Relaxed surfaces of Mg3H2Be4P4 (R-3m)

Miller indices refer to the conventional cell with roughly a = 3.6 Å, c = 44.9 Å. A slab's termination, or an adsorbate's site, needn't be the most stable one. Unless it was free, the lattice is the bulk crystal's, which may come from another functional.

A (10-17) slab (16 Be, 8 H, 12 Mg and 16 P atoms), relaxed in r2SCAN:
52
Lattice="3.6259 0 0 -1.8129 16.6997 0 0 0 24.506" pbc="T T F"
H 1.806 3.127 7.347
Be 1.814 8.185 7.516
Be -0.004 15.191 7.636
P 0.001 9.251 7.705
P 1.809 16.254 7.843
P 1.814 6.159 8.027
Mg -0.002 4.241 8.081
Mg 1.812 11.237 8.086
P -0.004 13.156 8.122
Mg 1.806 1.501 8.309
Be 0.001 7.195 8.782
Be 1.81 14.172 8.907
H -0.008 2.531 8.961
Be 0.001 9.541 9.938
H 0.004 4.618 10.114
Be 1.809 16.472 10.102
P 1.815 10.614 10.594
Mg 1.815 5.629 10.68
P 1.809 0.828 10.78
Mg -0.001 12.597 10.772
P 0.001 7.567 10.946
Mg 0.001 2.849 10.985
P 1.81 14.5 11.088
H 1.814 3.874 11.556
Be 1.815 8.625 11.577
Be -0.003 15.538 11.743
Be 1.816 10.973 12.763
Be 1.811 1.187 12.929
H 1.812 5.937 12.95
P 0.003 12.011 13.418
Mg -0.001 6.962 13.521
P -0.001 2.245 13.561
P 1.816 8.983 13.726
Mg 1.814 13.914 13.734
Mg 1.811 4.182 13.826
P -0.002 15.897 13.912
H -0.004 5.193 14.392
Be 0.004 10.038 14.404
Be -0.001 0.27 14.568
H 0.008 7.28 15.545
Be 0.003 12.339 15.599
Be -0.001 2.616 15.724
Mg 1.82 8.311 16.197
Mg 0.002 5.57 16.425
P 1.817 13.355 16.384
Mg 0.001 15.274 16.42
P 1.812 3.652 16.479
P 0.004 10.257 16.663
P -0.001 0.56 16.801
Be 1.817 11.32 16.87
Be 1.812 1.627 16.99
H 1.82 6.684 17.159

A (0001) slab (4 Be, 2 H, 3 Mg and 4 P atoms), relaxed in r2SCAN:
13
Lattice="3.6259 0 0 -1.8129 3.1401 0 0 0 28.0422" pbc="T T F"
H 0 0 6.998
Mg 0 2.093 7.801
P 1.813 1.047 9.469
Be 0 0 10.136
Be 1.813 1.047 11.697
P 0 0 12.361
Mg 0 2.093 14.021
P 1.813 1.047 15.682
Be 0 0 16.345
Be 1.813 1.047 17.907
P 0 0 18.573
Mg 0 2.093 20.241
H 1.813 1.047 21.044

A (10-14) slab (16 Be, 8 H, 12 Mg and 16 P atoms), relaxed in r2SCAN:
52
Lattice="3.6259 0 0 0 15.5797 0 0 0 26.1761" pbc="T T F"
Be 0 11.051 7.548
H 1.813 5.525 7.846
Mg 1.813 7.289 7.785
P 0 8.982 7.762
P 1.813 12.028 7.949
Be 1.813 9.907 8.728
Mg 0 13.899 8.676
Be 1.813 2.189 8.834
P 1.813 0.119 9.012
P 0 3.169 9.214
H 1.813 7.172 9.716
Mg 1.813 5.109 9.781
Be 0 1.037 9.936
Be 1.813 11.946 10.231
Mg 0 7.954 10.384
H 0 5.977 10.595
P 1.813 9.86 10.896
P 0 12.87 11.045
Be 0 3.121 11.435
Mg 1.813 14.783 11.537
Be 0 10.767 11.714
P 0 1.026 12.149
P 1.813 4.076 12.266
H 0 7.769 12.371
Mg 0 5.909 12.818
Be 1.813 1.944 12.942
Be 0 12.792 13.234
Mg 1.813 8.827 13.358
H 1.813 6.967 13.805
P 0 10.66 13.91
P 1.813 13.709 14.027
Be 1.813 3.969 14.462
Mg 0 15.533 14.639
Be 1.813 11.615 14.741
P 1.813 1.866 15.131
P 0 4.876 15.28
H 1.813 8.759 15.581
Mg 1.813 6.781 15.792
Be 0 2.79 15.945
Be 1.813 13.699 16.24
Mg 0 9.627 16.395
H 0 7.563 16.46
P 1.813 11.567 16.962
P 0 14.617 17.164
Be 0 12.546 17.342
Be 0 4.829 17.448
Mg 1.813 0.837 17.5
P 0 2.707 18.227
H 0 9.21 18.33
P 1.813 5.754 18.414
Mg 0 7.447 18.391
Be 1.813 3.685 18.628
